Relaxed surfaces of Bi12RuO20 (I23)

Miller indices refer to the conventional cell with roughly a = 10.3 Å. A slab's termination, or an adsorbate's site, needn't be the most stable one. Unless it was free, the lattice is the bulk crystal's, which may come from another functional.

A (211) slab (36 Bi, 60 O and 3 Ru atoms), relaxed in r2SCAN with the first 38 atoms held:
99
Lattice="8.8628 0 0 0 14.4729 0 0 0 26.8705" pbc="T T F"
O 3.597 5.312 11.285
Bi 6.031 6.195 11.448
Bi 0.122 13.079 11.408
Bi 5.983 1.041 11.482
O 8.082 1.755 11.466
O 3.582 0 11.641
O 5.128 8.047 11.732
O 1.82 2.779 11.811
O 1.82 11.694 11.811
Bi 7.914 9.431 12.114
O 7.728 7.236 12.446
Bi 3.707 3.589 12.675
Bi 0.752 6.083 12.715
O 8.27 4.501 12.843
O 8.082 11.907 12.87
O 3.686 9.983 13.045
Bi 0.122 2.435 13.212
O 0.731 9.161 13.311
O 1.072 0 13.415
Ru 2.954 0 13.415
O 6.357 0 13.415
O 5.316 5.482 13.422
Bi 5.983 12.278 13.48
O 6.64 9.802 13.89
Bi 2.006 10.884 13.878
O 2.361 4.49 13.981
O 6.551 2.735 14.058
O 3.582 1.537 14.303
Bi 4.96 8.63 14.254
O 3.582 12.936 14.303
Bi 6.661 4.801 14.855
O 0.642 6.426 14.903
Bi 5.983 1.154 15.284
O 6.551 12.549 15.463
Bi 3.076 5.843 15.586
O 2.173 8.991 15.644
Bi 0.122 13.431 15.626
Bi 0.074 8.278 15.66
Bi 3.059 7.98 7.191
Bi 6.171 6.207 7.397
O 5.189 8.486 7.358
Bi 3.433 13.467 7.482
O 0.763 7.608 7.587
O 7.658 10.094 7.694
O 2.747 0.92 7.805
Bi 4.867 2.216 7.974
O 5.195 0.007 8.089
O 7.978 5.281 8.118
O 5.035 4.859 8.524
Bi 0.654 10.331 8.608
O 5.283 11.826 8.56
Bi 6.893 13.135 8.6
O 0.855 2.935 8.928
Bi 5.999 9.651 8.895
Ru 8.756 7.002 9.006
O 6.606 2.107 9.144
O 6.925 7.393 9.142
O 3.303 7.223 9.201
O 2.514 12.834 9.241
Bi 2.969 4.997 9.304
O 3.736 2.625 9.727
Bi 8.007 3.691 9.758
Bi 1.951 1.418 9.904
O 3.408 10.006 9.872
O 8.329 11.664 9.876
O 0.534 8.727 10.007
O 0.66 5.876 10.233
O 6.618 13.673 10.641
Bi 3.698 11.969 10.739
Bi 2.991 8.369 11.074
O 6.5 7.205 15.727
O 4.743 4.361 15.881
O 8.058 0.832 16.026
O 4.814 9.952 15.969
Bi 2.088 2.213 16.28
O 1.767 0.052 16.492
Bi 6.413 10.995 16.968
O 2.325 4.642 17.097
O 2.142 11.719 17.121
O 3.809 1.968 17.381
O 6.573 2.622 17.376
O 0.549 7.214 17.495
Ru 5.913 7.24 17.495
Bi 2.996 9.711 17.472
Bi 3.514 13.403 17.513
O 4.163 7.049 17.644
Bi 0.147 4.984 17.737
O 8.362 12.969 17.663
O 6.602 5.513 17.794
Bi 4.845 3.775 17.935
O 0.691 2.51 18.029
O 4.897 11.706 18.102
Bi 7.979 1.234 18.166
O 0.97 9.763 18.511
O 6.929 8.34 18.579
Bi 0.814 11.971 19.02
O 2.428 13.309 19.263
Bi 0.025 7.879 19.452
O 0.28 5.72 19.641

A (211) slab (36 Bi, 60 O and 3 Ru atoms), relaxed in r2SCAN with the first 36 atoms held:
99
Lattice="8.8628 0 0 0 14.4729 0 0 0 27.5534" pbc="T T F"
O 0.642 6.426 11.408
Bi 5.983 1.154 11.789
O 6.551 12.549 11.967
Bi 3.076 5.843 12.091
O 2.173 8.991 12.149
Bi 0.122 13.431 12.131
Bi 0.074 8.278 12.165
O 6.536 7.236 12.324
O 8.082 0.811 12.415
O 4.774 4.458 12.494
O 4.774 10.015 12.494
Bi 2.006 2.195 12.797
O 1.82 0 13.129
Bi 6.661 10.825 13.358
Bi 3.707 13.319 13.398
O 2.361 11.738 13.526
O 2.173 4.671 13.553
O 6.64 2.747 13.728
Bi 3.076 9.672 13.895
O 3.686 1.924 13.994
O 0.449 7.236 14.098
O 4.026 7.236 14.098
Ru 5.909 7.236 14.098
O 8.27 12.718 14.105
Bi 0.074 5.041 14.163
O 0.731 2.566 14.573
Bi 4.96 3.648 14.561
O 0.642 9.972 14.741
O 5.316 11.726 14.664
Bi 7.914 1.394 14.937
O 6.536 5.7 14.985
O 6.536 8.773 14.985
Bi 0.752 12.038 15.538
O 3.597 13.662 15.586
Bi 0.074 8.39 15.967
O 0.642 5.312 16.145
O 6.66 13.301 7.623
Bi 6.052 0.742 7.908
O 8.136 1.307 7.983
Bi 0.161 13.334 8.031
Bi 6.293 6.289 8.123
O 1.694 2.922 8.398
O 5.552 8.16 8.422
O 3.734 0.598 8.46
Bi 7.911 9.471 8.716
O 8.055 7.218 8.828
O 2.108 12.506 8.795
Bi 3.556 3.015 9.313
Bi 0.918 5.88 9.341
O 8.192 4.554 9.36
O 8.183 11.944 9.415
Bi 0.076 2.345 9.583
O 3.854 10.237 9.578
O 0.91 0.089 9.791
Ru 2.76 14.248 9.754
O 5.431 5.612 9.909
O 0.74 9.246 9.883
Bi 6.046 12.277 9.869
O 6.316 0.059 9.961
O 6.709 9.776 10.423
Bi 2.143 11.018 10.397
O 6.33 2.772 10.536
Bi 4.872 8.676 10.513
O 2.401 4.443 10.59
O 3.302 1.53 10.822
O 3.523 13.091 10.982
Bi 6.68 4.749 11.327
Bi 3.186 6.221 16.215
O 0.646 0.036 16.288
Bi 3.076 1.077 16.274
Bi 5.918 13.014 16.26
O 5.201 1.715 16.378
O 7.712 11.623 16.577
O 2.17 8.017 16.756
O 7.986 2.269 17.07
Bi 5.03 9.562 17.13
Bi 6.764 6.069 17.298
O 4.796 7.141 17.295
O 5.399 4.449 17.664
Bi 0.733 3.83 17.763
O 5.243 11.767 17.768
Ru 8.837 0.314 17.978
O 6.824 9.253 18.106
O 0.763 10.017 18.124
Bi 6.138 2.057 18.201
O 3.392 0.094 18.292
O 2.524 5.477 18.3
O 7.048 14.408 18.252
O 0.633 12.975 18.513
Bi 7.818 11.128 18.624
Bi 2.756 12.444 18.63
O 8.032 4.76 18.654
Bi 2.005 8.494 18.866
O 3.678 9.613 18.865
O 3.673 2.767 19.147
O 0.888 1.357 19.236
Bi 4.141 4.735 19.364
Bi 2.737 0.868 20.202
O 2.831 13.222 20.529

A (100) slab (24 Bi, 40 O and 2 Ru atoms), relaxed in r2SCAN with the first 27 atoms held:
66
Lattice="10.2339 0 0 0 10.2339 0 0 0 25.9005" pbc="T T F"
O 7.632 0.12 11.098
O 2.601 10.114 11.098
O 4.03 4.03 11.38
O 6.204 6.204 11.38
Bi 6.918 1.843 12.297
O 1.369 2.515 12.347
O 8.865 7.718 12.347
Bi 3.316 8.391 12.297
Ru 5.117 5.117 12.467
Bi 3.316 1.843 12.637
O 8.865 2.515 12.587
O 1.369 7.718 12.587
Bi 6.918 8.391 12.637
O 6.204 4.03 13.554
O 4.03 6.204 13.554
O 2.601 0.12 13.836
O 7.632 10.114 13.836
Bi 10.064 1.801 14.31
Bi 1.843 4.947 14.268
Bi 8.391 5.287 14.268
Bi 0.17 8.433 14.31
O 3.152 3.152 14.432
O 7.082 7.082 14.432
O 0.12 3.748 14.982
O 10.114 6.486 14.982
O 5.237 1.369 15.068
O 4.997 8.865 15.068
O 3.7 2.337 7.721
O 6.534 7.897 7.721
Bi 1.799 3.137 7.776
Bi 8.435 7.097 7.776
O 2.632 4.682 8.876
O 7.602 5.552 8.876
Bi 3.337 0.217 9.155
O 1.65 1.645 9.247
O 8.584 8.588 9.247
Bi 6.897 10.017 9.155
Bi 4.985 3.401 9.344
Bi 5.249 6.833 9.344
O 10.075 3.651 9.895
O 0.159 6.583 9.895
O 4.914 1.374 9.983
O 5.32 8.86 9.983
O 7.005 3.197 10.505
O 3.229 7.037 10.505
Bi 8.408 4.837 10.699
Bi 1.825 5.397 10.699
Bi 0.057 1.775 10.854
Bi 10.177 8.459 10.854
O 8.265 1.956 15.524
O 1.969 8.278 15.524
Bi 5.232 3.363 15.693
Bi 5.001 6.87 15.693
Bi 6.981 0.152 15.834
Bi 3.253 10.082 15.834
O 7.478 4.704 16.033
O 2.756 5.53 16.033
O 0.979 0.937 16.22
O 9.255 9.297 16.22
Bi 8.295 3.134 17.33
Bi 1.939 7.1 17.33
O 6.361 2.461 17.374
O 3.873 7.773 17.374
Ru 0 0 17.505
O 9.002 1.014 18.275
O 1.232 9.22 18.275

A (100) slab (24 Bi, 40 O and 2 Ru atoms), relaxed in r2SCAN with the first 27 atoms held:
66
Lattice="10.2339 0 0 0 10.2339 0 0 0 25.9005" pbc="T T F"
O 7.632 0.12 11.098
O 2.601 10.114 11.098
O 4.03 4.03 11.38
O 6.204 6.204 11.38
Bi 6.918 1.843 12.297
O 1.369 2.515 12.347
O 8.865 7.718 12.347
Bi 3.316 8.391 12.297
Ru 5.117 5.117 12.467
Bi 3.316 1.843 12.637
O 8.865 2.515 12.587
O 1.369 7.718 12.587
Bi 6.918 8.391 12.637
O 6.204 4.03 13.554
O 4.03 6.204 13.554
O 2.601 0.12 13.836
O 7.632 10.114 13.836
Bi 10.064 1.801 14.31
Bi 1.843 4.947 14.268
Bi 8.391 5.287 14.268
Bi 0.17 8.433 14.31
O 3.152 3.152 14.432
O 7.082 7.082 14.432
O 0.12 3.748 14.982
O 10.114 6.486 14.982
O 5.237 1.369 15.068
O 4.997 8.865 15.068
O 3.791 2.489 7.625
O 6.443 7.745 7.625
Bi 1.894 3.226 7.722
Bi 8.34 7.008 7.722
O 2.482 4.93 8.716
O 7.752 5.304 8.716
Bi 5.487 3.353 8.942
Bi 4.747 6.881 8.942
Bi 3.388 0.331 9.187
Bi 6.846 9.903 9.187
O 1.782 1.847 9.329
O 8.451 8.387 9.329
O 4.996 1.447 9.953
O 10.101 3.724 9.976
O 0.133 6.51 9.976
O 5.238 8.787 9.953
O 7.102 3.176 10.545
O 3.132 7.058 10.545
Bi 8.374 4.937 10.673
Bi 1.86 5.297 10.673
Bi 0.076 1.848 10.805
Bi 10.158 8.386 10.805
O 8.267 1.963 15.533
O 1.967 8.27 15.533
Bi 5.186 3.38 15.645
Bi 5.048 6.854 15.645
Bi 6.956 0.178 15.812
Bi 3.278 10.055 15.812
O 7.496 4.758 16.061
O 2.738 5.476 16.061
O 0.943 0.966 16.334
O 9.291 9.268 16.334
Bi 8.258 3.183 17.308
Bi 1.976 7.051 17.308
O 6.34 2.486 17.35
O 3.894 7.748 17.35
Ru 0 0 17.588
O 9.037 1.018 18.341
O 1.197 9.216 18.341

A (111) slab (48 Bi, 80 O and 4 Ru atoms), relaxed in r2SCAN with the first 59 atoms held:
132
Lattice="14.4729 0 0 7.2365 12.5339 0 0 0 25.5293" pbc="T T F"
O 15.284 2.494 10.538
O 8.991 10.585 10.538
O 19.144 11.989 10.538
O 12.718 4.185 10.726
O 18.963 8.922 10.726
O 11.738 11.961 10.726
Ru 14.473 8.356 11.319
Bi 8.278 2.245 11.393
Bi 13.431 2.211 11.441
Bi 5.041 4.243 11.393
Bi 8.39 6.047 11.393
Bi 20.316 10.527 11.441
Bi 9.672 12.331 11.441
O 7.236 4.178 11.767
O 14.473 6.581 11.946
O 12.936 9.243 11.946
O 16.01 9.243 11.946
O 6.426 1.488 11.961
O 17.039 4.653 12.05
O 9.972 4.821 11.961
O 5.312 6.225 11.961
O 9.983 7.986 12.05
O 16.397 12.429 12.05
Bi 12.038 5.618 12.071
Bi 18.062 7.616 12.071
Bi 13.319 11.834 12.071
O 0 0 12.391
O 14.473 3.208 13.139
O 10.015 10.93 13.139
O 18.931 10.93 13.139
Bi 10.884 0.463 13.324
Bi 2.195 2.877 13.324
Bi 8.63 9.195 13.324
O 8.991 2.229 13.492
O 4.671 3.633 13.492
O 8.047 6.672 13.492
O 4.49 0.566 13.68
O 11.738 3.605 13.68
O 5.482 8.363 13.68
Ru 0 0 14.273
Bi 15.514 6.423 14.347
Bi 12.278 8.421 14.347
Bi 15.626 10.225 14.347
Bi 5.843 2.171 14.395
Bi 9.672 3.975 14.395
Bi 6.195 6.389 14.395
O 14.473 8.356 14.722
O 1.537 0.887 14.9
O 12.936 0.887 14.9
O 13.662 5.666 14.915
O 17.208 8.999 14.915
O 12.549 10.403 14.915
O 7.236 10.759 14.9
Bi 13.319 3.478 15.025
O 16.397 4.073 15.004
O 9.802 8.831 15.004
Bi 19.274 9.796 15.025
Bi 10.825 11.794 15.025
O 17.219 12.164 15.004
O 10.557 2.069 7.176
O 3.75 2.357 7.176
O 7.403 8.108 7.176
Bi 8.727 0.944 7.385
Bi 3.691 4.504 7.385
Bi 9.292 7.086 7.385
O 5.707 0.049 7.697
O 11.577 4.918 7.697
O 4.425 7.567 7.697
O 16.341 5.951 7.798
O 11.456 7.94 7.798
O 15.622 11.176 7.798
Bi 12.797 6.492 8.352
Bi 16.924 7.837 8.352
Bi 13.697 10.739 8.352
Bi 12.235 0.098 8.505
Bi 1.204 1.889 8.505
Ru 7.236 4.178 8.524
Bi 8.27 10.547 8.505
O 0 0 8.718
O 7.66 2.411 8.724
O 5.494 4.695 8.724
O 8.555 5.429 8.724
Bi 4.662 1.413 8.835
Bi 10.918 3.331 8.835
Bi 6.129 7.79 8.835
O 2.665 0.53 9.103
O 12.682 2.043 9.103
O 6.362 9.961 9.103
O 9.799 0.543 9.192
O 2.807 3.776 9.192
O 9.103 8.215 9.192
O 14.473 8.356 9.507
O 11.765 6.76 10.241
O 17.209 6.809 10.241
O 14.444 11.499 10.241
Bi 15.886 5.024 10.282
Bi 10.881 8.798 10.282
Bi 16.652 11.246 10.282
O 7.236 4.178 15.325
O 4.471 2.608 16.079
O 9.979 2.568 16.079
O 7.26 7.358 16.079
Bi 8.766 0.781 16.53
Bi 3.53 4.552 16.53
O 15.898 6.608 16.513
Bi 9.413 7.201 16.53
O 12.246 7.996 16.513
O 15.275 10.464 16.513
O 11.832 4.736 16.669
O 18.928 7.879 16.669
O 12.658 12.453 16.669
Bi 12.3 0.184 17.098
Bi 1.246 1.79 17.098
Bi 8.164 10.56 17.098
Ru 7.236 4.178 17.202
Bi 13.561 6.45 17.176
Bi 16.58 8.519 17.176
Bi 13.278 10.099 17.176
O 0 0 17.603
O 2.794 0.521 17.57
O 12.625 2.16 17.57
O 7.25 2.403 17.61
O 5.693 5.054 17.61
O 8.767 5.077 17.61
O 6.29 9.854 17.57
Bi 4.695 1.45 17.878
Bi 10.869 3.341 17.878
Bi 6.145 7.743 17.878
O 10.212 0.66 17.972
O 2.702 3.36 17.972
O 14.473 8.356 17.965
O 8.795 8.514 17.972

A (503) slab (72 Bi, 120 O and 6 Ru atoms), relaxed in r2SCAN with the first 82 atoms held:
198
Lattice="10.2339 0 0 5.117 29.8367 0 0 0 26.6551" pbc="T T F"
O 4.997 17.672 11.173
O 8.269 28.896 11.198
O 12.199 16.877 11.339
O 1.965 9.449 11.464
O 4.997 8.655 11.63
O 13.386 27.267 11.605
O 8.865 4.048 11.76
O 2.601 6.744 11.921
O 6.204 26.062 11.906
Bi 1.843 0.683 11.981
O 4.03 2.128 12.015
O 1.369 3.924 11.965
O 7.632 6.95 12.045
O 5.237 29.124 11.977
Bi 3.316 4.65 12.063
Bi 5.287 10.671 12.055
Bi 8.391 0.974 12.156
Bi 12.035 14.831 12.204
Bi 10.064 20.78 12.153
Ru 5.117 24.571 12.279
Bi 6.918 4.475 12.354
Bi 3.274 18.332 12.402
Bi 10.064 28.363 12.405
Bi 10.404 8.636 12.503
O 2.515 12.356 12.513
Bi 8.433 14.656 12.495
O 9.147 17.178 12.543
O 7.718 12.562 12.637
O 6.486 15.382 12.593
Bi 6.96 18.623 12.577
O 5.237 20.019 12.581
O 6.204 23.081 12.652
O 3.748 15.259 12.798
O 10.114 10.651 12.928
O 13.386 21.876 12.953
O 7.082 9.857 13.094
O 7.082 2.429 13.219
O 10.114 1.635 13.385
O 8.269 20.247 13.36
O 8.865 26.864 13.515
O 11.321 19.042 13.661
O 10.354 22.104 13.732
Bi 12.077 23.499 13.736
O 11.603 26.74 13.72
O 12.835 29.561 13.676
Bi 10.404 3.65 13.81
O 14.264 24.944 13.77
Bi 13.55 27.466 13.818
O 7.632 29.766 13.8
Bi 4.947 13.76 13.908
Bi 8.391 23.79 13.911
Bi 6.918 7.811 13.959
Ru 10.234 17.551 14.034
Bi 6.918 27.291 14.109
Bi 8.391 11.312 14.157
Bi 4.947 21.342 14.16
Bi 5.287 1.615 14.258
O 7.632 5.336 14.269
Bi 3.316 7.636 14.25
O 11.603 8.362 14.348
O 4.03 10.158 14.298
Bi 12.077 11.603 14.332
O 10.354 12.998 14.336
O 2.601 5.541 14.392
O 11.321 16.06 14.407
O 8.865 8.238 14.554
O 4.997 3.631 14.683
O 8.269 14.855 14.708
O 1.965 2.836 14.849
O 7.082 25.245 14.975
O 3.152 13.226 15.115
O 10.114 24.451 15.14
O 3.748 19.843 15.27
O 6.204 12.022 15.416
O 7.718 22.54 15.431
O 5.237 15.083 15.487
Bi 6.96 16.479 15.491
O 9.147 17.924 15.525
O 6.486 19.72 15.475
Bi 8.433 20.446 15.573
O 12.749 22.746 15.555
Bi 10.404 26.466 15.565
Bi 8.579 6.285 7.392
O 6.581 6.743 7.569
Bi 9.934 0.097 7.661
O 7.955 1.196 7.693
O 7.568 4.228 7.689
O 8.969 8.493 7.679
O 10.559 1.991 8.175
O 11.514 10.052 8.346
Bi 2.064 3.276 8.371
Bi 5.561 5.008 8.35
O 9.098 17.762 8.568
O 7.909 20.867 8.622
Ru 10.254 9 8.833
Bi 8.444 15.299 8.816
Bi 7.299 18.73 8.776
Bi 11.886 29.308 8.801
O 12.398 27.165 8.866
Bi 8.39 2.838 8.999
O 3.38 1.403 9.13
O 10.708 4.473 9.076
Bi 9.833 22.678 9.096
Bi 8.348 28.66 9.085
O 6.356 29.218 9.064
O 7.712 23.625 9.212
O 7.604 26.703 9.18
O 10.171 24.725 9.421
O 13.968 29.375 9.446
O 8.501 6.208 9.5
O 11.148 7.486 9.523
O 6.137 3.062 9.647
O 6.97 16.479 9.699
O 3.454 3.813 9.99
O 5.594 6.033 10.159
Bi 6.928 7.766 10.212
O 3.925 10.837 10.228
O 7.797 13.79 10.19
O 9.943 15.664 10.216
Bi 6.908 21.887 10.176
Ru 4.643 2.11 10.258
Bi 3.191 8.235 10.385
O 9.294 9.222 10.424
O 6.7 10.787 10.405
Bi 2.186 11.878 10.444
O 2.711 13.99 10.443
Bi 12.018 25.852 10.377
Bi 4.965 27.697 10.438
Bi 8.357 25.347 10.506
O 5.949 0.372 10.58
Bi 8.448 11.708 10.63
Bi 10.31 17.674 10.564
Bi 10.234 5.695 10.718
O 11.463 22.273 10.698
Bi 5.221 15.627 10.816
O 7.64 19.382 10.778
Bi 13.444 21.647 10.809
O 14.242 24.084 10.93
O 10.247 27.016 10.851
O 12.725 19.668 11.028
O 8.841 22.229 11.027
Bi 10.252 6.764 15.434
Bi 1.802 0.801 15.724
Bi 5.169 24.446 15.765
Bi 10.092 14.453 15.863
Bi 3.333 16.57 15.889
O 8.956 3.083 15.985
Bi 3.141 4.237 15.957
Bi 6.874 4.483 16.044
Ru 4.673 10.68 15.955
O 6.421 1.224 16.12
O 7.63 28.197 16.056
Bi 8.364 0.489 16.159
O 3.761 1.42 16.247
O 5.786 6.389 16.157
Bi 12.07 20.08 16.193
O 4.937 26.478 16.298
O 12.758 28.294 16.311
O 3.219 7.658 16.534
O 12.105 25.635 16.613
O 1.085 4.894 16.811
O 5.19 17.373 16.79
O 8.749 5.568 16.914
O 5.8 9.405 16.876
O 2.902 10.526 16.889
O 8.788 12.862 16.883
Bi 4.839 19.372 17.132
O 10.379 7.899 17.157
Bi 6.741 13.3 17.184
O 7.463 15.332 17.163
O 12.97 18.417 17.151
Ru 9.952 3.794 17.341
O 11.321 12.852 17.295
Bi 3.115 13.172 17.312
O 2.735 15.247 17.321
Bi 8.187 9.557 17.37
O 0.835 2.136 17.526
Bi 12.408 23.304 17.553
Bi 13.558 26.794 17.616
Bi 5.093 7.531 17.699
O 13.015 21.22 17.708
Bi 4.874 0.495 17.761
O 14.197 24.317 17.757
Bi 1.87 8.958 17.884
O 5.177 29.045 17.902
Bi 6.973 27.953 17.998
O 10.258 10.24 18.272
O 8.243 1.094 18.399
O 7.459 7.861 18.493
O 7.871 29.761 18.493
O 7.735 11.199 18.628
O 5.354 2.269 18.731
Bi 9.715 12.188 18.718
O 6.958 4.805 18.944
Bi 8.613 6.132 18.919
Bi 10.327 1.042 19.111
O 9.469 3.387 19.129
Bi 7.214 2.779 19.574
